Relaxed structures: Ibam SiS2(100) on P63mc BeO(0001)A

1 cell of SiS2(100) on 8 of BeO(0001)A, with [001] along [11-20]; the film is strained by −1.9% and −2.7% in the plane and +1.4% along its normal. The learned potential PET-MAD placed the film on the substrate, for up to three pairs of terminations. DFT then relaxed up to 6 Å on each side of the interface, with the rest of the substrate held and the rest of the film rigid, and the same atoms of each slab alone.

The interface (72 Be, 72 O, 28 S and 14 Si atoms), relaxed in r2SCAN+rVV10:
186
Lattice="5.3774 0 0 0 9.3139 0 0 0 53.76" pbc="T T F"
O 1.344 0.777 7.102
O 2.69 3.108 7.102
O 5.375 3.108 7.102
O 4.032 5.434 7.102
O 0.001 7.765 7.102
O 2.686 7.765 7.102
Be 4.032 3.884 7.506
Be 1.343 8.541 7.506
Be 0.241 1.694 7.622
Be 2.448 1.693 7.62
Be 1.343 3.609 7.618
Be 2.929 6.351 7.622
Be 5.137 6.35 7.62
Be 4.032 8.266 7.618
O 2.703 1.545 9.198
O 5.363 1.545 9.199
O 1.344 3.898 9.197
O 4.032 3.882 9.248
O 0.014 6.202 9.198
O 2.674 6.202 9.199
O 1.344 8.539 9.248
O 4.033 8.555 9.197
Be 1.344 0.745 9.756
Be 4.033 0.777 9.753
Be 2.716 3.122 9.756
Be 5.35 3.122 9.755
Be 1.345 5.434 9.753
Be 4.033 5.402 9.756
Be 0.028 7.779 9.756
Be 2.661 7.779 9.755
O 1.344 0.776 11.39
O 4.033 0.776 11.39
O 0 3.105 11.39
O 2.689 3.105 11.39
O 1.344 5.433 11.39
O 4.033 5.433 11.39
O 0 7.762 11.39
O 2.689 7.762 11.39
Be 0 1.552 11.924
Be 2.689 1.552 11.924
Be 1.344 3.881 11.924
Be 4.033 3.881 11.924
Be 0 6.209 11.924
Be 2.689 6.209 11.924
Be 1.344 8.538 11.924
Be 4.033 8.538 11.924
O 0 1.552 13.574
O 2.689 1.552 13.574
O 1.344 3.881 13.574
O 4.033 3.881 13.574
O 0 6.209 13.574
O 2.689 6.209 13.574
O 1.344 8.538 13.574
O 4.033 8.538 13.574
Be 1.344 0.776 14.107
Be 4.033 0.776 14.107
Be 0 3.105 14.107
Be 2.689 3.105 14.107
Be 1.344 5.433 14.107
Be 4.033 5.433 14.107
Be 0 7.762 14.107
Be 2.689 7.762 14.107
O 1.344 0.776 15.757
O 4.033 0.776 15.757
O 0 3.105 15.757
O 2.689 3.105 15.757
O 1.344 5.433 15.757
O 4.033 5.433 15.757
O 0 7.762 15.757
O 2.689 7.762 15.757
Be 0 1.552 16.29
Be 2.689 1.552 16.29
Be 1.344 3.881 16.29
Be 4.033 3.881 16.29
Be 0 6.209 16.29
Be 2.689 6.209 16.29
Be 1.344 8.538 16.29
Be 4.033 8.538 16.29
O 0 1.552 17.94
O 2.689 1.552 17.94
O 1.344 3.881 17.94
O 4.033 3.881 17.94
O 0 6.209 17.94
O 2.689 6.209 17.94
O 1.344 8.538 17.94
O 4.033 8.538 17.94
Be 1.344 0.776 18.473
Be 4.033 0.776 18.473
Be 0 3.105 18.473
Be 2.689 3.105 18.473
Be 1.344 5.433 18.473
Be 4.033 5.433 18.473
Be 0 7.762 18.473
Be 2.689 7.762 18.473
O 1.344 0.776 20.123
O 4.033 0.776 20.123
O 0 3.105 20.123
O 2.689 3.105 20.123
O 1.344 5.433 20.123
O 4.033 5.433 20.123
O 0 7.762 20.123
O 2.689 7.762 20.123
Be 0 1.552 20.656
Be 2.689 1.552 20.656
Be 1.344 3.881 20.656
Be 4.033 3.881 20.656
Be 0 6.209 20.656
Be 2.689 6.209 20.656
Be 1.344 8.538 20.656
Be 4.033 8.538 20.656
O 2.696 1.554 22.317
O 5.369 1.556 22.298
O 4.029 3.856 22.292
O 0.01 6.2 22.296
O 2.68 6.203 22.294
O 4.036 8.541 22.275
O 1.345 8.556 22.273
O 1.35 3.896 22.36
Be 1.334 0.812 22.804
Be 4.032 5.409 22.822
Be 2.703 7.754 22.781
Be 5.368 7.753 22.781
Be 4.045 0.756 22.896
Be 2.698 3.095 22.87
Be 5.368 3.098 22.857
Be 1.347 5.476 22.935
O 4.029 5.361 24.395
O 0.049 7.789 24.38
O 2.65 7.792 24.381
O 1.321 0.787 24.457
O 0.012 3.093 24.502
O 4.051 0.738 24.553
O 2.67 3.062 24.576
Be 1.346 8.553 24.613
O 1.348 5.478 24.72
Be 1.334 3.915 24.864
Be 2.687 1.458 25.01
Be 5.365 1.548 25.128
Be 4.054 3.89 25.071
Be 4.036 8.262 25.126
Be 2.93 6.326 25.163
Be 5.154 6.321 25.154
O 4.051 7.015 26.122
O 0.005 1.623 26.739
S 2.676 0.614 27.059
S 4.159 4.204 27.1
Si 3.816 2.296 27.933
Si 1.005 1.546 28.059
S 2.09 2.986 29.094
S 4.874 1.199 29.478
S 5.007 5.734 30.003
S 2.303 7.999 30.019
Si 0.966 6.852 31.204
Si 3.665 6.862 31.187
S 2.325 5.7 32.356
S 5.002 8.007 32.378
S 2.334 1.087 32.814
S 5.021 3.351 32.811
Si 0.99 2.222 34
Si 3.679 2.219 34
S 5.023 1.091 35.19
S 2.335 3.353 35.186
S 5.023 5.744 35.643
S 2.333 8.008 35.64
Si 0.99 6.876 36.829
Si 3.679 6.879 36.829
S 2.334 5.748 38.019
S 5.024 8.01 38.016
S 2.334 1.087 38.472
S 5.021 3.351 38.47
Si 0.99 2.222 39.659
Si 3.679 2.219 39.659
S 5.023 1.091 40.849
S 2.335 3.353 40.845
S 5.029 5.73 41.307
S 2.339 8.004 41.3
Si 0.996 6.869 42.487
Si 3.684 6.871 42.486
S 2.341 5.743 43.679
S 5.03 8.002 43.674
S 5.027 3.364 44.247
S 2.339 1.056 44.25
Si 0.994 2.211 45.416
Si 3.683 2.211 45.416
S 5.028 1.059 46.59
S 2.339 3.362 46.591

The strained slab of Ibam SiS2(100) alone (28 S and 14 Si atoms), relaxed in r2SCAN+rVV10:
42
Lattice="5.3774 0 0 0 9.3139 0 0 0 33.6" pbc="T T F"
S 2.361 1.08 7.041
S 5.05 3.37 7.045
Si 1.016 2.224 8.217
Si 3.705 2.224 8.217
S 5.049 1.069 9.387
S 2.361 3.376 9.39
S 5.049 5.759 9.956
S 2.36 8.02 9.96
Si 1.015 6.888 11.149
Si 3.704 6.887 11.149
S 2.36 5.746 12.33
S 5.048 8.025 12.335
S 2.359 1.101 12.783
S 5.046 3.364 12.781
Si 1.014 2.235 13.97
Si 3.703 2.232 13.97
S 5.048 1.104 15.159
S 2.36 3.367 15.156
S 5.047 5.758 15.613
S 2.357 8.021 15.61
Si 1.014 6.889 16.799
Si 3.703 6.892 16.799
S 2.359 5.761 17.989
S 5.048 8.023 17.985
S 2.359 1.101 18.442
S 5.046 3.364 18.439
Si 1.014 2.235 19.628
Si 3.703 2.232 19.628
S 5.048 1.104 20.818
S 2.36 3.367 20.815
S 5.053 5.743 21.276
S 2.363 8.017 21.27
Si 1.021 6.882 22.456
Si 3.709 6.885 22.456
S 2.365 5.756 23.648
S 5.054 8.015 23.643
S 2.363 1.07 24.22
S 5.052 3.377 24.216
Si 1.019 2.224 25.385
Si 3.707 2.224 25.386
S 5.052 1.072 26.559
S 2.364 3.375 26.56

The interface (72 Be, 72 O, 28 S and 14 Si atoms), relaxed in r2SCAN+rVV10:
186
Lattice="5.3774 0 0 0 9.3139 0 0 0 53.76" pbc="T T F"
Be 4.034 2.332 6.631
Be 1.345 6.989 6.631
O 4.033 0.873 7.197
O 2.77 3.061 7.197
O 5.297 3.062 7.198
O 1.344 5.53 7.197
O 0.081 7.718 7.197
O 2.608 7.719 7.198
O 1.344 0.78 7.354
O 4.033 5.437 7.354
Be 1.344 3.884 7.588
Be 4.033 8.541 7.588
Be 2.596 1.503 7.848
Be 4.033 3.991 7.848
Be 5.285 6.16 7.848
Be 1.344 8.648 7.848
Be 0.093 1.503 7.85
Be 2.781 6.16 7.85
O 1.343 3.883 9.337
O 4.032 8.54 9.337
O 2.688 1.554 9.461
O 5.376 1.554 9.462
O 4.032 3.882 9.461
O 2.687 6.211 9.462
O 5.376 6.211 9.461
O 1.343 8.539 9.461
Be 1.344 0.777 9.995
Be 4.032 0.769 9.96
Be 0.006 3.111 9.96
Be 2.68 3.111 9.96
Be 1.343 5.426 9.96
Be 4.032 5.434 9.995
Be 2.695 7.768 9.96
Be 5.369 7.768 9.96
O 1.344 0.776 11.611
O 4.033 0.776 11.611
O 0 3.105 11.611
O 2.689 3.105 11.611
O 1.344 5.433 11.611
O 4.033 5.433 11.611
O 0 7.762 11.611
O 2.689 7.762 11.611
Be 0 1.552 12.144
Be 2.689 1.552 12.144
Be 1.344 3.881 12.144
Be 4.033 3.881 12.144
Be 0 6.209 12.144
Be 2.689 6.209 12.144
Be 1.344 8.538 12.144
Be 4.033 8.538 12.144
O 0 1.552 13.794
O 2.689 1.552 13.794
O 1.344 3.881 13.794
O 4.033 3.881 13.794
O 0 6.209 13.794
O 2.689 6.209 13.794
O 1.344 8.538 13.794
O 4.033 8.538 13.794
Be 1.344 0.776 14.327
Be 4.033 0.776 14.327
Be 0 3.105 14.327
Be 2.689 3.105 14.327
Be 1.344 5.433 14.327
Be 4.033 5.433 14.327
Be 0 7.762 14.327
Be 2.689 7.762 14.327
O 1.344 0.776 15.977
O 4.033 0.776 15.977
O 0 3.105 15.977
O 2.689 3.105 15.977
O 1.344 5.433 15.977
O 4.033 5.433 15.977
O 0 7.762 15.977
O 2.689 7.762 15.977
Be 0 1.552 16.51
Be 2.689 1.552 16.51
Be 1.344 3.881 16.51
Be 4.033 3.881 16.51
Be 0 6.209 16.51
Be 2.689 6.209 16.51
Be 1.344 8.538 16.51
Be 4.033 8.538 16.51
O 0 1.552 18.16
O 2.689 1.552 18.16
O 1.344 3.881 18.16
O 4.033 3.881 18.16
O 0 6.209 18.16
O 2.689 6.209 18.16
O 1.344 8.538 18.16
O 4.033 8.538 18.16
Be 1.344 0.776 18.693
Be 4.033 0.776 18.693
Be 0 3.105 18.693
Be 2.689 3.105 18.693
Be 1.344 5.433 18.693
Be 4.033 5.433 18.693
Be 0 7.762 18.693
Be 2.689 7.762 18.693
O 1.344 0.776 20.343
O 4.033 0.776 20.343
O 0 3.105 20.343
O 2.689 3.105 20.343
O 1.344 5.433 20.343
O 4.033 5.433 20.343
O 0 7.762 20.343
O 2.689 7.762 20.343
Be 0 1.552 20.876
Be 2.689 1.552 20.876
Be 1.344 3.881 20.876
Be 4.033 3.881 20.876
Be 0 6.209 20.876
Be 2.689 6.209 20.876
Be 1.344 8.538 20.876
Be 4.033 8.538 20.876
O 0.007 1.548 22.522
O 2.682 1.546 22.519
O 1.343 3.88 22.503
O 4.034 3.887 22.52
O 2.693 6.206 22.519
O 5.37 6.205 22.511
O 1.347 8.544 22.52
O 4.032 8.536 22.504
Be 1.344 0.774 22.987
Be 4.034 5.436 22.989
Be 4.034 0.736 23.099
Be 0.033 3.122 23.1
Be 2.656 3.121 23.092
Be 1.337 5.4 23.096
Be 2.722 7.776 23.102
Be 5.346 7.774 23.093
O 1.344 0.774 24.739
O 4.032 0.83 24.699
O 2.737 3.071 24.689
O 5.327 3.074 24.706
O 4.028 5.43 24.719
O 1.333 5.489 24.692
O 0.047 7.733 24.684
O 2.636 7.726 24.709
Be 2.725 1.57 24.893
Be 5.339 1.57 24.899
Be 4.03 3.838 24.882
Be 0.029 6.232 24.932
Be 2.644 6.22 24.898
Be 1.341 8.492 24.89
S 2.506 4.413 27.625
S 5.189 6.712 27.712
Si 1.164 5.52 28.837
Si 3.843 5.512 28.847
S 5.2 4.325 29.971
S 2.504 6.651 30.038
S 2.509 1.995 30.514
S 5.198 9.056 30.519
Si 1.164 0.87 31.712
Si 3.854 0.87 31.711
S 5.198 2.006 32.899
S 2.509 9.049 32.899
S 2.51 4.385 33.334
S 5.197 6.649 33.331
Si 1.166 5.52 34.52
Si 3.854 5.517 34.52
S 5.199 4.389 35.71
S 2.511 6.651 35.706
S 2.509 1.992 36.16
S 5.199 9.042 36.163
Si 1.166 0.86 37.349
Si 3.855 0.863 37.349
S 5.2 1.994 38.536
S 2.51 9.046 38.539
S 2.51 4.385 38.993
S 5.197 6.649 38.99
Si 1.166 5.52 40.179
Si 3.854 5.517 40.179
S 5.199 4.389 41.369
S 2.511 6.651 41.365
S 2.515 1.988 41.82
S 5.205 9.028 41.827
Si 1.172 0.853 43.007
Si 3.86 0.855 43.007
S 5.206 1.986 44.194
S 2.517 9.04 44.199
S 2.515 4.354 44.77
S 5.203 6.661 44.767
Si 1.17 5.509 45.936
Si 3.859 5.509 45.936
S 5.204 4.357 47.11
S 2.515 6.66 47.111
